Relaxed surfaces of SrRh2O4 (Pmmn)

Miller indices refer to the conventional cell with roughly a = 6.2 Å, b = 11.3 Å, c = 5.4 Å. A slab's termination, or an adsorbate's site, needn't be the most stable one. Unless it was free, the lattice is the bulk crystal's, which may come from another functional.

A (010) slab (32 O, 16 Rh and 8 Sr atoms), relaxed in r2SCAN:
56
Lattice="5.357 0 0 0 12.3529 0 0 0 26.7265" pbc="T T F"
Sr 0.861 1.42 8.034
Sr 3.562 6.163 8.051
O 4.428 1.48 9.47
O 1.756 3.048 9.459
O 4.422 4.57 9.492
O 1.727 6.123 9.476
O 4.454 7.696 9.504
O 1.764 12.267 9.515
O 1.755 9.233 9.563
O 4.429 10.757 9.613
Rh 2.653 1.489 10.484
Rh 5.327 3.037 10.516
Rh 2.63 4.576 10.531
Rh 5.327 6.13 10.537
Rh 2.633 7.692 10.492
Rh 5.342 9.228 10.535
Rh 2.648 10.738 10.55
Rh 5.324 12.286 10.553
O 0.884 1.521 11.516
O 0.86 4.572 11.544
O 0.869 7.652 11.531
O 3.537 3.029 11.568
O 3.535 6.109 11.586
O 3.519 9.19 11.611
O 0.859 10.762 11.578
O 3.541 12.336 11.603
Sr 2.473 1.48 13.364
Sr 4.549 4.568 13.368
Sr 2.473 7.656 13.362
Sr 4.549 10.744 13.359
O 3.519 3.013 15.116
O 0.859 4.586 15.149
O 3.541 6.16 15.124
O 3.535 12.286 15.14
O 0.869 1.476 15.195
O 0.884 7.698 15.21
O 3.537 9.205 15.158
O 0.86 10.748 15.182
Rh 2.633 1.515 16.235
Rh 5.342 3.051 16.191
Rh 2.648 4.562 16.176
Rh 5.324 6.11 16.174
Rh 2.653 7.665 16.242
Rh 5.327 9.214 16.21
Rh 2.63 10.753 16.195
Rh 5.327 12.307 16.19
O 4.429 4.581 17.114
O 4.454 1.519 17.222
O 1.755 3.056 17.164
O 1.764 6.09 17.211
O 4.422 10.746 17.234
O 4.428 7.657 17.256
O 1.756 9.225 17.268
O 1.727 12.299 17.25
Sr 0.861 7.596 18.693
Sr 3.562 12.339 18.675

A (010) slab (16 O, 8 Rh and 4 Sr atoms), relaxed in r2SCAN with the first 10 atoms held:
28
Lattice="5.357 0 0 0 6.1765 0 0 0 24.9585" pbc="T T F"
Rh 0 0 10.532
Rh 2.689 1.544 10.469
Rh 0 3.088 10.532
Rh 2.668 4.632 10.594
O 0.914 1.544 11.506
O 3.567 0.024 11.595
O 3.567 3.064 11.595
O 0.881 4.632 11.577
Sr 2.48 1.544 13.363
Sr 4.589 4.632 13.363
Sr 3.014 4.632 7.715
Sr 0.74 1.544 7.86
O 1.799 3.122 9.431
O 1.799 6.142 9.431
O 4.461 1.544 9.485
O 4.444 4.632 9.549
O 3.56 0.019 15.053
O 3.56 3.07 15.053
O 0.9 4.632 15.101
O 0.893 1.544 15.161
Rh 2.655 4.632 16.13
Rh 0.002 0.008 16.151
Rh 2.68 1.544 16.222
Rh 0.002 3.081 16.151
O 4.447 4.632 16.985
O 4.477 1.544 17.082
O 1.777 3.11 17.079
O 1.777 6.155 17.079

A (011) slab (48 O, 24 Rh and 12 Sr atoms), relaxed in r2SCAN:
84
Lattice="6.1765 0 0 0 12.5294 0 0 0 29.928" pbc="T T F"
O 4.747 8.694 7.655
Rh 3.888 10.328 7.88
Rh 4.543 6.735 8.098
O 2.162 10.961 8.182
Sr 1.239 8.718 8.601
O 4.519 4.82 8.775
O 1.451 4.37 9.026
O 6.124 6.787 9.132
O 2.912 6.881 9.077
Sr 1.561 2.017 9.597
O 0.024 0.062 9.833
O 3.149 0.144 9.987
Rh 4.652 11.274 10.045
Rh 2.96 5.115 10.058
Rh 6.11 5.069 10.072
Rh 1.62 11.374 10.112
O 0.051 9.958 10.444
O 3.077 10.038 10.585
Sr 4.526 8.056 10.748
O 6.102 3.341 11.248
O 3.051 3.368 11.237
O 4.54 5.681 11.299
O 1.446 5.538 11.353
Sr 4.667 1.292 11.519
O 1.505 11.547 12.153
O 4.675 11.512 12.18
Rh 1.482 3.869 12.499
Rh 4.567 4.022 12.515
Rh 0.008 10.228 12.529
Rh 3.094 10.283 12.583
O 1.573 8.976 12.935
O 4.613 8.952 12.943
Sr 1.517 6.599 13.543
O 1.486 2.241 13.729
O 4.571 2.35 13.719
O 3.008 4.541 13.772
O 6.14 4.537 13.77
Sr 1.517 12.47 14.451
O 6.156 10.435 14.609
O 3.098 10.455 14.683
Rh 4.631 9.057 14.947
Rh 3.029 2.831 14.965
Rh 6.117 2.828 14.963
Rh 1.543 9.131 14.981
O 0.01 7.733 15.245
O 3.067 7.752 15.319
Sr 4.605 5.717 15.477
O 3.052 1.122 16.158
O 6.096 1.117 16.156
O 1.483 3.308 16.209
O 4.574 3.417 16.199
Sr 4.605 11.589 16.385
O 1.525 9.236 16.985
O 4.662 9.212 16.993
Rh 0.006 7.905 17.345
Rh 1.479 1.636 17.413
Rh 4.57 1.789 17.429
Rh 3.096 7.959 17.399
O 1.587 6.676 17.748
O 4.593 6.64 17.775
Sr 1.578 4.366 18.409
O 4.535 0.12 18.575
O 1.452 12.507 18.629
O 3.014 2.318 18.68
O 6.139 2.29 18.691
Sr 1.438 10.132 19.18
O 6.165 8.15 19.343
O 3.139 8.229 19.484
Rh 4.708 6.814 19.816
Rh 6.048 0.543 19.87
Rh 3.022 0.59 19.856
O 0.061 5.514 19.941
Rh 1.564 6.914 19.883
O 3.113 5.596 20.095
Sr 4.649 3.641 20.331
O 3.036 11.4 20.796
O 4.539 1.288 20.902
O 6.001 11.307 20.851
O 1.431 0.838 21.153
Sr 4.328 9.47 21.327
O 5.25 7.227 21.746
Rh 1.454 11.453 21.83
Rh 0.8 7.86 22.048
O 1.658 9.493 22.273

A (021) slab (48 O, 24 Rh and 12 Sr atoms), relaxed in r2SCAN with the first 33 atoms held:
84
Lattice="6.1765 0 0 0 15.591 0 0 0 27.8937" pbc="T T F"
O 1.544 0.279 11.621
O 4.632 0.353 11.646
Sr 1.544 13.439 11.592
O 0.024 2.436 12.41
O 3.064 2.436 12.41
Sr 1.544 4.467 12.836
O 4.632 6.863 12.901
Rh 0 0.433 12.98
Rh 3.088 0.433 12.98
O 1.544 6.892 12.974
Rh 0 8.228 12.98
Rh 3.088 8.228 12.98
O 4.632 9.565 12.986
O 1.544 9.594 13.058
Sr 4.632 11.99 13.124
O 3.113 14.021 13.549
O 6.152 14.021 13.549
O 1.544 0.513 14.314
O 4.632 0.587 14.338
Sr 4.632 3.018 14.368
O 0.024 5.005 14.84
O 3.064 5.005 14.84
Rh 4.632 6.35 14.875
Rh 1.544 14.131 14.89
Rh 1.544 6.426 14.976
O 3.113 7.771 15.011
O 6.152 7.771 15.011
Rh 4.632 14.236 14.961
Sr 1.544 9.758 15.483
O 1.544 12.189 15.513
O 4.632 12.262 15.538
O 0.024 14.345 16.302
O 3.064 14.345 16.302
Sr 1.544 2.836 8.172
O 1.544 5.69 8.274
O 4.632 5.869 8.436
Sr 1.544 8.029 8.922
O 4.632 10.542 9.008
O 1.544 10.518 9.066
Rh 3.092 11.908 9.117
Rh 6.173 11.908 9.117
O 4.632 13.162 9.12
O 1.544 13.204 9.172
Rh 3.092 4.967 9.33
Rh 6.173 4.967 9.33
Sr 4.632 15.465 9.34
O 3.101 1.793 9.667
O 6.164 1.793 9.667
O 1.544 4.078 10.31
O 4.632 4.185 10.294
Sr 4.632 6.955 10.628
O 0.065 8.721 10.93
O 3.023 8.721 10.93
Rh 1.544 2.139 10.961
Rh 4.632 2.294 10.972
Rh 4.632 10.044 10.96
Rh 1.544 10.114 11.067
O 3.125 11.439 11.067
O 6.14 11.439 11.067
Sr 1.544 0.75 16.736
O 4.632 3.209 16.828
O 1.544 3.222 16.887
Rh 0.014 4.559 16.896
Rh 3.074 4.559 16.896
O 1.544 5.877 16.927
O 4.632 5.88 16.869
Rh 0.008 12.331 16.863
Rh 3.08 12.331 16.863
Sr 4.632 8.326 17.056
O 3.097 10.334 17.443
O 6.168 10.334 17.443
O 1.544 12.413 18.153
O 4.632 12.499 18.156
Sr 4.632 15.04 18.301
O 3.089 1.327 18.605
O 6.175 1.327 18.605
Rh 4.632 2.658 18.698
Rh 1.544 2.697 18.789
O 3.104 3.968 18.815
O 6.161 3.968 18.815
Rh 1.544 10.582 18.898
Rh 4.632 10.69 18.956
O 0.01 10.675 20.051
O 3.079 10.675 20.051

A (021) slab (48 O, 24 Rh and 12 Sr atoms), relaxed in r2SCAN with the first 33 atoms held:
84
Lattice="6.1765 0 0 0 15.591 0 0 0 27.8937" pbc="T T F"
O 1.544 0.279 11.621
O 4.632 0.353 11.646
Sr 1.544 13.439 11.592
O 0.024 2.436 12.41
O 3.064 2.436 12.41
Sr 1.544 4.467 12.836
O 4.632 6.863 12.901
Rh 0 0.433 12.98
Rh 3.088 0.433 12.98
O 1.544 6.892 12.974
Rh 0 8.228 12.98
Rh 3.088 8.228 12.98
O 4.632 9.565 12.986
O 1.544 9.594 13.058
Sr 4.632 11.99 13.124
O 3.113 14.021 13.549
O 6.152 14.021 13.549
O 1.544 0.513 14.314
O 4.632 0.587 14.338
Sr 4.632 3.018 14.368
O 0.024 5.005 14.84
O 3.064 5.005 14.84
Rh 4.632 6.35 14.875
Rh 1.544 14.131 14.89
Rh 1.544 6.426 14.976
O 3.113 7.771 15.011
O 6.152 7.771 15.011
Rh 4.632 14.236 14.961
Sr 1.544 9.758 15.483
O 1.544 12.189 15.513
O 4.632 12.262 15.538
O 0.024 14.345 16.302
O 3.064 14.345 16.302
Sr 1.544 2.893 8.148
O 1.544 5.606 8.161
O 4.632 5.783 8.449
Sr 1.544 7.943 8.928
O 4.632 10.538 9.008
O 1.544 10.495 9.061
Rh 3.091 11.894 9.116
Rh 6.174 11.894 9.116
O 4.632 13.154 9.122
O 1.544 13.188 9.172
Sr 4.632 15.475 9.343
Rh 0.016 4.979 9.369
Rh 3.072 4.979 9.369
O 3.099 1.816 9.656
O 6.166 1.816 9.656
O 1.544 4.071 10.341
O 4.632 4.25 10.413
Sr 4.632 6.938 10.638
O 0.063 8.714 10.93
O 3.025 8.714 10.93
Rh 1.544 2.139 10.959
Rh 4.632 2.308 10.974
Rh 4.632 10.036 10.959
Rh 1.544 10.102 11.061
O 3.123 11.431 11.064
O 6.142 11.431 11.064
Sr 1.544 0.752 16.735
O 4.632 3.208 16.827
O 1.544 3.222 16.887
Rh 0.014 4.559 16.896
Rh 3.074 4.559 16.896
O 1.544 5.875 16.926
O 4.632 5.88 16.87
Rh 0.008 12.33 16.861
Rh 3.08 12.33 16.861
Sr 4.632 8.327 17.055
O 3.097 10.334 17.438
O 6.168 10.334 17.438
O 1.544 12.414 18.152
O 4.632 12.504 18.156
Sr 4.632 15.042 18.298
O 3.09 1.331 18.604
O 6.174 1.331 18.604
Rh 4.632 2.661 18.698
Rh 1.544 2.699 18.79
O 3.104 3.972 18.815
O 6.161 3.972 18.815
Rh 1.544 10.583 18.896
Rh 4.632 10.699 18.958
O 0.01 10.668 20.055
O 3.079 10.668 20.055

A (031) slab (64 O, 32 Rh and 16 Sr atoms), relaxed in r2SCAN:
112
Lattice="6.1765 0 0 0 19.6612 0 0 0 27.7442" pbc="T T F"
O 0.144 1.544 7.996
O 3.256 1.304 8.098
O 0.157 14.547 8.189
O 2.963 14.517 8.289
O 1.835 4.984 8.388
Sr 1.159 7.214 8.367
Rh 0.76 3.395 8.523
Rh 1.539 13.409 8.535
O 1.435 9.525 8.906
O 4.519 9.57 8.874
Sr 1.587 16.461 8.88
Rh 1.681 1.138 9.166
Rh 4.732 1.262 9.278
Rh 3 10.839 9.274
Rh 6.021 10.843 9.273
O 1.685 18.775 9.471
O 4.72 18.901 9.513
O 5.298 3.135 9.594
Sr 3.908 5.07 9.664
O 4.513 12.029 9.723
O 1.428 12.024 9.799
Sr 4.685 14.419 9.974
O 6.036 7.338 10.397
O 2.934 7.35 10.389
O 0.117 0.925 10.643
O 3.159 1.047 10.693
Rh 4.501 8.653 10.711
Rh 1.414 8.694 10.802
Rh 0.096 18.585 10.769
Rh 3.204 18.62 10.793
O 0.059 16.486 10.912
O 3.202 16.533 10.911
O 2.972 9.985 11.123
O 6.061 9.996 11.106
Sr 1.365 2.815 11.497
O 1.431 5.194 12.042
O 4.476 5.188 11.985
O 1.636 18.363 12.097
O 4.752 18.432 12.141
Sr 1.579 11.917 12.174
Rh 1.63 16.319 12.238
Rh 2.953 6.517 12.316
Rh 6.039 6.495 12.297
Rh 4.718 16.393 12.315
O 1.627 14.288 12.51
O 4.708 14.351 12.522
O 1.393 7.827 12.644
O 4.504 7.814 12.588
Sr 4.588 1.139 12.668
Sr 4.636 10.181 13.239
O 2.938 2.993 13.543
O 6.075 2.999 13.541
O 0.111 16.234 13.67
O 3.131 16.255 13.667
Rh 4.503 4.306 13.818
Rh 1.415 4.365 13.926
Rh 0.079 14.162 13.871
Rh 3.167 14.17 13.873
O 0.043 12.078 14.078
O 3.199 12.099 14.074
O 2.986 5.673 14.204
O 6.026 5.678 14.201
Sr 1.548 18.151 14.506
O 4.481 0.844 15.101
Sr 1.5 7.532 15.077
O 1.416 0.857 15.156
O 1.62 13.982 15.222
O 4.715 14.045 15.235
Rh 2.951 2.176 15.447
Rh 6.041 2.155 15.428
Rh 1.63 11.94 15.429
Rh 4.718 12.014 15.506
O 1.664 9.901 15.603
O 4.725 9.969 15.647
Sr 4.668 16.415 15.57
O 4.519 3.477 15.702
O 1.388 3.483 15.76
Sr 4.453 5.856 16.247
O 2.973 18.336 16.638
O 6.06 18.347 16.621
O 0.113 11.799 16.833
O 3.147 11.847 16.832
Rh 4.502 19.638 16.942
Rh 1.413 0.019 17.033
Rh 0.116 9.712 16.951
Rh 3.184 9.748 16.975
O 0.071 7.624 17.051
O 3.205 7.747 17.101
O 2.948 1.333 17.347
O 6.023 1.321 17.356
Sr 1.596 13.914 17.77
O 4.516 16.308 17.945
O 1.425 16.304 18.021
Sr 0.82 3.601 18.08
O 2.21 5.536 18.15
O 1.632 9.431 18.231
O 4.773 9.557 18.273
Rh 1.643 7.41 18.467
Rh 2.932 17.489 18.471
Rh 6.088 17.494 18.47
Rh 4.769 7.534 18.578
O 4.523 18.808 18.838
Sr 4.675 11.871 18.864
O 1.431 18.763 18.87
Rh 3.848 5.276 19.222
Rh 4.627 14.923 19.209
Sr 4.247 1.458 19.377
O 4.923 3.687 19.356
O 6.051 13.815 19.455
O 0.168 7.367 19.646
O 3.245 13.786 19.556
O 3.232 7.127 19.748
